Relaxed structures: amorphous Sb46Ge13Se41

A learned potential made each cell by melting and quenching, and DFT then relaxed it at 0 K.

A cell of the glass, with its volume free (13 Ge, 46 Sb and 41 Se atoms), relaxed in r2SCAN+rVV10:
100
Lattice="14.501 0 0 0 14.501 0 0 0 14.501" pbc="T T T"
Se 10.625 8.397 0.259
Se 11.315 4.597 0.482
Sb 7.67 1.8 0.613
Sb 4.779 1.863 0.759
Se 1.462 3.183 0.85
Ge 7.497 4.458 0.904
Se 3.117 10.204 1.07
Sb 7.646 10.92 1.052
Sb 4.699 6.699 1.505
Sb 11.68 13.283 1.454
Sb 13.704 8.492 1.596
Se 1.587 13.715 1.597
Se 6.221 13.058 1.75
Ge 9.59 5.118 2.094
Sb 0.215 1.318 2.194
Se 2.225 6.309 2.286
Sb 9.676 7.736 2.622
Se 5.828 4.637 2.676
Se 6.079 9.551 2.654
Se 10.951 0.686 2.993
Sb 1.822 8.822 2.991
Sb 9.669 11.173 3.122
Sb 4.418 0.565 3.4
Sb 13.204 5.179 3.527
Ge 4.872 11.667 3.546
Sb 8.844 13.861 4.031
Se 2.327 2.077 4.07
Sb 12.244 7.85 4.067
Sb 8.66 3.877 4.366
Sb 13.591 12.853 4.434
Sb 7.738 9.884 4.973
Se 1.278 11.516 5.001
Sb 1.168 5.16 5.141
Se 4.705 7.766 5.246
Se 8.28 6.3 5.301
Sb 6.283 1.522 5.442
Se 6.496 12.12 5.468
Se 0.781 7.659 5.83
Se 10.6 2.967 5.886
Ge 12.246 4.719 5.943
Sb 11.479 11.424 5.913
Sb 13.758 0.69 6.053
Sb 2.152 0.355 6.193
Se 10.129 13.61 6.29
Sb 4.471 3.396 6.818
Sb 6.048 6.129 6.814
Ge 2.941 7.736 6.855
Se 14.236 3.962 7.039
Se 11.43 6.645 6.995
Se 9.23 9.698 7.289
Ge 1.289 11.038 7.327
Se 3.216 9.853 7.967
Se 2.612 1.992 8.136
Ge 9.608 5.144 8.142
Se 13.884 9.77 8.06
Sb 6.884 0.429 8.219
Se 3.2 5.927 8.263
Ge 13.83 13.808 8.341
Sb 12.233 11.69 8.641
Sb 6.692 3.285 8.74
Se 1.57 12.972 8.699
Sb 8.614 11.708 8.853
Sb 11.168 1.487 8.964
Sb 7.027 8.072 8.984
Se 6.036 11.367 9.228
Se 11.095 3.889 9.904
Se 8.931 6.652 10.033
Sb 4.782 0.066 10.23
Se 13.331 0.674 10.244
Sb 14.213 3.981 10.239
Se 13.489 6.557 10.263
Se 4.951 7.479 10.584
Sb 9.06 0.252 10.651
Sb 0.925 8.79 10.702
Sb 5.455 2.698 11.292
Sb 9.194 10.352 11.368
Se 2.079 4.237 11.554
Ge 6.605 11.081 11.582
Se 2.364 10.954 11.742
Sb 12.845 9.659 11.813
Sb 10.673 12.771 12.104
Sb 8.209 2.496 12.324
Se 1.891 0.55 12.44
Sb 6.49 13.623 12.365
Ge 12.671 7.066 12.469
Se 13.272 3.226 12.556
Sb 5.115 9.078 12.607
Ge 1.068 2.708 13.042
Sb 6.65 5.567 13.031
Se 1.741 7.701 13.095
Sb 10.235 6.252 13.256
Ge 1.624 10.05 13.785
Ge 0.469 13.513 13.834
Se 4.219 5.324 13.87
Se 7.168 7.978 13.9
Sb 13.651 10.799 14.318
Sb 4.379 13.626 14.305
Se 13.059 0.533 14.444
Sb 14.394 6.239 14.363
Se 9.537 13.29 14.371

A cell of the glass, with its volume free (13 Ge, 46 Sb and 41 Se atoms), relaxed in r2SCAN+rVV10:
100
Lattice="14.5224 0 0 0 14.5224 0 0 0 14.5224" pbc="T T T"
Se 14.199 3.367 0.089
Se 10.979 4.583 0.111
Sb 12.757 7.509 0.128
Se 4.02 4.226 0.326
Se 11.494 0.423 0.418
Sb 5.853 7.51 0.385
Sb 6.451 10.329 0.376
Sb 3.02 7.666 0.584
Se 7.589 14.105 0.822
Sb 6.111 2.663 0.888
Sb 5.056 13.506 1.148
Sb 9.66 2.49 1.275
Ge 0.175 5.531 1.276
Sb 9.077 9.889 1.42
Sb 14.169 9.667 1.468
Se 2.466 11.715 2.216
Sb 2.775 5.408 2.427
Ge 2.173 9.34 2.397
Se 7.694 4.209 2.459
Sb 12.903 0.683 2.56
Sb 11.399 6.891 2.622
Sb 8.915 12.575 2.603
Se 6.186 7.224 3.03
Sb 5.161 1.141 3.175
Se 13.152 4.999 3.24
Se 12.627 12.651 3.201
Se 2.924 2.535 3.355
Sb 6.398 11.514 3.523
Sb 10.427 1.374 3.884
Se 1.421 14.408 3.906
Sb 12.968 8.957 4.007
Sb 0.695 11.959 4.165
Sb 7.625 8.941 4.302
Sb 0.493 6.969 4.455
Se 2.315 9.048 4.841
Sb 7.72 3.039 4.895
Se 10.077 11.112 5.137
Sb 4.23 6.972 5.389
Ge 11.543 13.133 5.545
Sb 11.662 3.432 5.698
Se 9.468 4.805 5.735
Se 5.62 4.372 5.776
Se 6.565 12.856 5.806
Sb 2.364 2.869 5.913
Sb 0.326 0.721 6.135
Se 6 8.581 6.365
Sb 4.215 0.784 6.632
Ge 8.489 11.872 6.745
Se 11.125 7.985 6.838
Se 13.278 11.85 6.841
Ge -0.001 6.65 7.128
Sb 2.185 13.26 7.122
Ge 12.185 5.922 7.616
Ge 12.513 9.718 7.746
Se 11.534 1.856 7.822
Se 7.6 2.087 7.833
Se 0.287 8.931 7.893
Se 3.863 6.881 8.07
Se 9.695 13.292 8.263
Se 7.864 10.205 8.384
Sb 6.015 4.196 8.491
Sb 7.938 6.357 8.637
Sb 1.791 5.467 8.741
Ge 9.628 2.469 9.058
Sb 4.131 1.407 9.414
Sb 6.062 13.801 9.561
Se 4.038 10.503 9.682
Ge 9.435 11.38 9.703
Sb 12.874 12.874 9.813
Se 14.416 0.589 9.858
Se 11.525 10.149 9.988
Sb 2.163 13.824 9.976
Sb 9.627 4.845 10.262
Sb 12.189 6.14 10.403
Se 0.383 11.34 10.401
Se 13.441 3.848 10.571
Sb 0.798 7.575 10.573
Sb 6.926 8.425 10.785
Se 9.85 0.928 10.864
Ge 3.043 9.014 11.253
Se 6.466 3.066 11.379
Sb 4.578 12.296 11.577
Sb 7.38 0.582 11.772
Se 2.124 2.605 11.939
Se 8.745 12.04 11.917
Se 4.808 7.417 11.976
Sb 9.483 7.746 12.168
Ge 6.705 10.748 12.242
Se 12.066 12.954 12.329
Ge 0.372 4.124 12.445
Sb 13.373 0.59 12.833
Sb 8.68 3.632 12.753
Se 1.322 6.239 12.852
Ge 0.129 11.367 12.903
Se 2.456 10.285 13.2
Se 4.579 0.558 13.554
Sb 10.895 9.708 13.752
Se 0.832 13.827 13.878
Sb 2.363 1.789 14.38
Sb 8.708 6.041 14.375

A cell of the glass, with its volume free (13 Ge, 46 Sb and 41 Se atoms), relaxed in r2SCAN+rVV10:
100
Lattice="14.3929 0 0 0 14.3929 0 0 0 14.3929" pbc="T T T"
Se 11.45 7.735 0.054
Ge 13.76 8.363 0.16
Se 0.308 6.199 0.28
Sb 5.517 9.786 0.468
Se 0.296 2.079 0.618
Se 6.343 1.601 0.693
Sb 12.264 5.316 0.705
Sb 3.648 7.585 0.852
Se 9.383 3.82 1.183
Sb 9.069 10.153 1.349
Sb 14.323 13.96 1.349
Ge 8.727 1.308 1.684
Sb 5.349 3.604 1.987
Sb 2.262 10.055 1.974
Sb 7.701 12.739 1.989
Se 7.475 8.316 2.119
Se 14.111 9.558 2.184
Se 5.147 12.447 2.62
Se 3 0.924 3.004
Sb 1.806 4.586 2.962
Sb 12.063 0.192 3.096
Sb 7.874 4.376 3.228
Se 11.944 5.611 3.329
Se 10.564 9.781 3.516
Se 4.921 7.253 3.676
Se 8.071 1.887 4.02
Sb 1.203 12.264 4.181
Sb 10.565 12.317 4.378
Sb 14.285 6.15 4.459
Sb 4.912 14.34 4.474
Sb 1.453 2.322 4.628
Ge 3.504 5.61 4.741
Sb 8.673 8.367 5.047
Sb 4.214 9.529 4.987
Sb 11.236 3.2 5.225
Sb 6.877 10.626 5.227
Se 5.17 3.985 5.294
Sb 14.363 10.06 5.567
Sb 13.638 14.249 5.562
Sb 3.329 12.426 6.05
Se 9.163 4.425 6.306
Ge 13.11 4.774 6.475
Sb 3.61 2.377 6.599
Sb 12.297 11.896 6.589
Sb 8.452 14.212 6.688
Sb 2.188 6.456 6.921
Sb 6.402 6.818 7.079
Sb 11.889 7.142 7.145
Sb 11.253 0.87 7.186
Se 9.808 9.398 7.189
Sb 4.085 8.44 7.639
Se 6.532 1.128 7.825
Se 2.258 14.07 7.797
Se 1.202 10.222 7.869
Ge 6.859 10.57 7.909
Se 14.188 3.569 8.276
Sb 9.857 3.511 8.624
Se 8.537 12.243 8.596
Ge 0.39 12.567 8.607
Sb 3.181 4.433 8.683
Se 5.785 4.999 8.833
Sb 7.971 8.41 9.018
Se 4.974 11.49 9.023
Sb 13.1 8.873 9.33
Sb 10.787 6.093 9.583
Ge 7.627 2.242 9.691
Sb 12.719 0.397 9.762
Ge 13.226 5.049 10.002
Se 11.768 12.334 10.075
Se 0.214 6.97 10.307
Sb 6.747 13.101 10.378
Se 8.888 0.555 10.798
Sb 3.115 14.12 10.941
Se 1.495 1.808 11.01
Se 5.748 8.186 10.982
Ge 3.464 9.302 11.038
Se 1.158 12.4 10.971
Se 10.873 9.029 11.065
Se 5.769 2.546 11.207
Sb 11.164 2.328 11.418
Se 8.459 5.486 11.552
Ge 10.554 11.257 11.873
Se 13.344 3.81 12.014
Sb 4.236 5.327 11.973
Ge 8.03 11.391 12.166
Se 2.741 7.42 12.698
Se 0.137 9.634 12.71
Ge 7.064 9.103 12.77
Se 4.058 10.993 12.822
Sb 7.628 3.251 13.058
Ge 2.008 1.926 13.327
Sb 12.845 13.835 13.262
Se 3.361 0.02 13.588
Sb 8.492 6.943 13.652
Se 11.12 1.3 13.777
Se 7.438 13.073 13.807
Se 2.887 4.04 13.884
Sb 1.632 11.442 13.887
Se 11.515 11.763 14.04
Sb 6.09 5.423 14.216

A cell of the glass, with its volume free (13 Ge, 46 Sb and 41 Se atoms), relaxed in r2SCAN+rVV10:
100
Lattice="14.4944 0 0 0 14.4944 0 0 0 14.4944" pbc="T T T"
Sb 6.278 6.533 0.006
Se 11.789 5.846 0.143
Se 13.204 2.49 0.329
Se 10.77 12.08 0.361
Sb 7.818 13.25 0.527
Sb 6.731 10.526 0.842
Se 5.394 14.414 0.906
Ge 12.288 13.75 1.119
Sb 12.407 10.129 1.377
Sb 10.165 8.262 1.528
Sb 11.281 1.676 1.865
Se 0.153 8.255 1.88
Se 1.656 1.301 2.108
Ge 6.644 3.442 2.227
Sb 13.487 5.841 2.157
Sb 8.1 5.697 2.392
Sb 4.234 4.498 2.696
Se 8.437 9.911 2.744
Se 13.616 12.75 2.886
Se 2.522 11.436 2.977
Sb 5.013 11.956 3.188
Ge 0.096 0.3 3.639
Sb 10.402 4.54 3.592
Sb 11.508 7.202 3.879
Se 9.654 13.75 3.924
Sb 7.503 1.765 4.073
Se 12.901 1.941 4.138
Sb 2.903 2.385 4.109
Sb 5 0.335 4.301
Se 2.848 7.997 4.692
Sb 11.132 11.601 4.688
Sb 7.374 7.002 4.865
Se 0.482 5.261 4.964
Se 5.814 10.216 5.056
Ge 1.337 11.663 5.118
Sb 13.739 9.756 5.338
Sb 5.087 5.306 5.379
Se 1.343 14.112 5.555
Sb 10.614 0.91 5.68
Ge 3.924 9.41 6.228
Sb 9.019 5.053 6.291
Se 9.398 10.327 6.283
Sb 0.996 7.289 6.375
Sb 6.797 3.191 6.455
Sb 7.128 12.755 6.624
Sb 12.438 13.389 6.669
Sb 0.233 2.874 6.874
Se 5.052 14.387 6.856
Se 2.638 11.203 7.081
Se 2.878 2.935 7.414
Se 8.647 0.164 7.73
Se 12.15 7.6 7.935
Sb 3.275 5.647 8.141
Se 4.612 8.215 8.144
Sb 13.189 9.967 8.195
Ge 10.653 10.942 8.205
Se 10.578 2.922 8.533
Se 13.982 4.734 8.521
Se 13.983 1.131 8.801
Sb 7.181 9.325 8.773
Sb 10.67 13.5 8.934
Sb 8.058 6.071 8.99
Se 6.623 11.869 9.025
Ge 10.327 7.458 9.499
Ge 12.714 2.975 9.574
Sb 5.506 4.354 9.595
Sb 3.848 1.995 9.691
Se 9.682 9.749 10.101
Sb 3.558 12.417 10.385
Se 2.29 10.11 10.55
Se 7.489 2.069 10.704
Sb 9.355 3.992 10.676
Sb 1.932 5.821 10.808
Sb 6.048 8.215 11.226
Se 1.687 14.082 11.257
Sb 1.752 2.96 11.39
Se 10.758 6.742 11.715
Ge 9.331 0.56 11.812
Sb 13.799 11.876 11.765
Se 12.355 3.083 11.873
Se 12.567 14.17 12.016
Sb 4.518 5.478 12.115
Ge 3.937 9.644 12.205
Sb 13.2 5.673 12.389
Se 14.285 8.456 12.364
Se 7.888 13.13 12.452
Se 4.613 11.881 12.719
Sb 5.601 1.197 12.975
Sb 12.084 9.873 13.061
Se 7.967 4.861 13.399
Sb 7.906 8.639 13.377
Sb 3.591 3.169 13.645
Sb 1.899 13.891 13.843
Ge 13.805 0.287 13.988
Se 0.568 11.648 14.002
Se 9.447 1.735 14.065
Se 1.067 5.397 14.173
Ge 1.101 7.734 14.231
Ge 7.265 2.756 14.372
Se 3.281 8.717 14.359

A cell of the glass, with its volume free (13 Ge, 46 Sb and 41 Se atoms), relaxed in r2SCAN+rVV10:
100
Lattice="14.4348 0 0 0 14.4348 0 0 0 14.4348" pbc="T T T"
Sb 11.815 4.555 0.157
Ge 7.6 12.871 0.167
Se 3.203 0.039 0.417
Se 6.574 7.532 0.428
Sb 3.283 7.313 0.732
Se 5.978 11.235 0.717
Sb 13.517 10.61 0.848
Se 6.856 0.559 1.091
Ge 1.185 1.143 1.092
Se 8.221 4.224 1.172
Sb 11.224 7.449 1.465
Se 9.458 12.255 1.519
Se 0.832 6.975 1.701
Sb 8.071 9.864 1.807
Se 14.195 13.928 2.009
Sb 11.665 2.4 2.106
Ge 7.044 6.035 2.166
Se 1.397 2.94 2.537
Sb 5.09 13.694 2.67
Se 10.99 9.8 2.834
Se 2.575 11.63 2.859
Ge 8.716 14.423 3.006
Ge 9.518 3.621 3.062
Se 5.267 5.087 3.403
Se 8.407 7.229 3.695
Se 5.039 9.011 3.755
Ge 1.301 13.43 3.773
Se 4.633 1.359 4.18
Se 8.065 2.248 4.442
Sb 12.559 6.355 4.41
Sb 13.063 3.441 4.46
Ge 9.973 5.593 4.482
Se 7.059 13.178 4.575
Sb 2.13 1.456 4.752
Se 10.849 13.969 4.936
Sb 3.404 10.489 5.101
Ge 13.203 0.355 5.151
Se 1.481 8.684 5.196
Sb 12.096 9.675 5.176
Sb 7.963 10.552 5.174
Sb 4.527 6.76 5.283
Se 14.183 12.441 5.282
Ge 9.621 1.286 6.082
Sb 9.797 8.433 6.515
Se 4.356 4.095 6.634
Se 9.283 4.923 6.663
Sb 10.267 11.318 6.727
Sb 1.873 4.841 6.846
Sb 11.281 3.245 6.9
Se 13.105 6.141 7.014
Se 6.553 7.175 7.013
Se 2.854 14.165 7.096
Sb 6.191 9.797 7.5
Se 13.322 0.813 7.598
Ge 1.275 8.656 7.58
Sb 8.127 14.065 7.649
Se 6.334 1.539 8.02
Sb 13.033 8.557 8.032
Sb 0.685 13.281 8.2
Se 2.545 10.541 8.296
Se 2.363 6.736 8.583
Ge 11.791 13.297 8.912
Sb 1.366 2.957 9.085
Sb 5.359 5.263 9.146
Se 5.548 12.432 9.203
Sb 9.347 7.56 9.277
Sb 4.436 0.367 9.434
Sb 8.335 10.247 9.457
Se 9.754 0.046 9.645
Sb 7.855 3.551 9.705
Sb 3.934 9.026 10.059
Se 3.714 3.326 10.208
Sb 11.975 2.657 10.33
Se 0.851 0.037 10.608
Sb 11.959 7.729 10.598
Sb 14.004 4.658 10.693
Sb 11.902 10.584 10.829
Ge 12.831 0.096 10.887
Sb 0.311 10.938 10.918
Sb 4.538 11.478 11.448
Se 5.351 6.702 11.636
Se 9.054 5.112 11.716
Sb 1.592 8.486 11.773
Se 5.684 0.595 12.083
Sb 7.057 10.236 12.089
Se 8.227 12.601 12.316
Sb 7.071 2.926 12.383
Ge 10.593 3.396 12.463
Sb 3.242 5.615 12.728
Sb 3.409 1.756 12.803
Se 9.21 1.534 13.066
Sb 0.471 12.295 13.427
Sb 12.373 13.722 13.43
Se 0.093 1.719 13.479
Sb 0.102 4.327 13.578
Sb 11.208 10.996 13.565
Se 2.827 9.518 13.843
Sb 9.281 8.587 13.915
Se 4.237 3.731 14.28
Sb 13.677 7.958 14.31

A cell of the glass, with its volume free (13 Ge, 46 Sb and 41 Se atoms), relaxed in r2SCAN+rVV10:
100
Lattice="14.5443 0 0 0 14.5443 0 0 0 14.5443" pbc="T T T"
Se 13.355 10.85 0.208
Sb 9.187 6.466 0.388
Se 3.865 14.066 0.356
Se 14.502 3.666 0.676
Sb 4.796 10.908 0.7
Se 9.488 0.173 0.826
Sb 11.936 5.734 0.928
Se 2.74 8.742 0.971
Ge 5.494 6.519 1.18
Sb 6.968 14.395 1.19
Se 10.853 3.42 1.647
Sb 6.637 8.977 1.658
Sb 7.368 4.702 1.818
Sb 10.221 12.47 1.942
Sb 13.045 2.059 2.107
Ge 2.952 14.311 2.544
Se 2.349 2.046 2.711
Sb 14.387 9.084 2.692
Se 3.925 5.826 2.92
Se 1.014 12.942 2.945
Ge 3.198 8.071 3.166
Se 8.053 12.041 3.325
Sb 13.183 6.438 3.421
Se 9.366 8.102 3.387
Se 7.874 1.505 3.769
Se 5.274 9.186 3.921
Ge 8.017 6.188 3.952
Se 11.198 13.965 3.966
Sb 12.231 10.331 4.141
Se 4.388 13.528 4.231
Se 1.592 8.711 4.758
Sb 8.817 13.896 5.07
Sb 2.882 2.293 5.215
Sb 11.293 7.768 5.18
Sb 12.939 3.703 5.341
Ge 6.207 7.309 5.336
Sb 2.099 12.658 5.301
Sb 6.645 3.192 5.384
Sb 9.298 4.32 5.361
Sb 1.151 4.571 5.726
Se 13.896 11.097 5.986
Se 1.037 0.574 6.069
Sb 12.131 0.903 6.551
Sb 4.184 6.004 6.666
Se 7.441 8.742 6.815
Se 13.805 6.96 7.031
Ge 12.719 12.774 7.329
Se 4.732 0.577 7.423
Sb 5.297 10.067 7.429
Ge 12.26 5.134 7.531
Se 10.474 11.961 7.476
Sb 9.665 5.778 7.761
Sb 9.451 1.078 7.908
Se 6.864 12.074 7.93
Sb 6.67 2.179 8.087
Se 1.567 3.799 8.202
Se 5.865 5.135 8.483
Ge 1.492 1.267 8.575
Sb 2.988 7.524 8.941
Sb 14.068 8.78 8.97
Ge 5.243 13.445 8.997
Sb 13.283 1.237 9.13
Se 11.483 9.123 9.439
Se 3.149 12.36 9.354
Se 13.766 12.387 9.414
Ge 9.887 13.364 9.402
Sb 9.513 3.42 9.61
Ge 5.089 8.911 9.808
Sb 12.356 3.77 9.926
Sb 3.735 5.056 10.296
Sb 7.187 7.347 10.427
Sb 14.224 6.444 10.683
Sb 8.792 11.219 10.699
Sb 11.311 6.964 10.939
Se 6.237 14.416 10.931
Sb 11.906 13.982 11.132
Sb 3.45 1.533 11.333
Se 0.95 2.423 11.698
Ge 6.464 12.008 11.775
Se 5.796 5.624 11.928
Sb 3.197 13.232 11.857
Se 9.931 1.288 11.96
Se 1.584 9.59 12.204
Sb 12.557 10.367 12.194
Sb 4.743 9.661 12.453
Se 0.674 13.206 12.461
Se 7.354 8.926 12.614
Se 9.344 4.826 12.852
Sb 10.412 12.072 12.914
Se 2.44 5.723 13.025
Sb 11.312 3.081 13.148
Sb 0.449 7.473 13.243
Se 11.337 8.264 13.186
Ge 4.375 7.103 13.553
Se 6.759 1.769 13.928
Sb 0.734 1.363 14.049
Sb 4.208 2.061 14.137
Sb 1.294 11.317 14.25
Se 7.044 12.127 14.213
Se 12.908 0.437 14.527
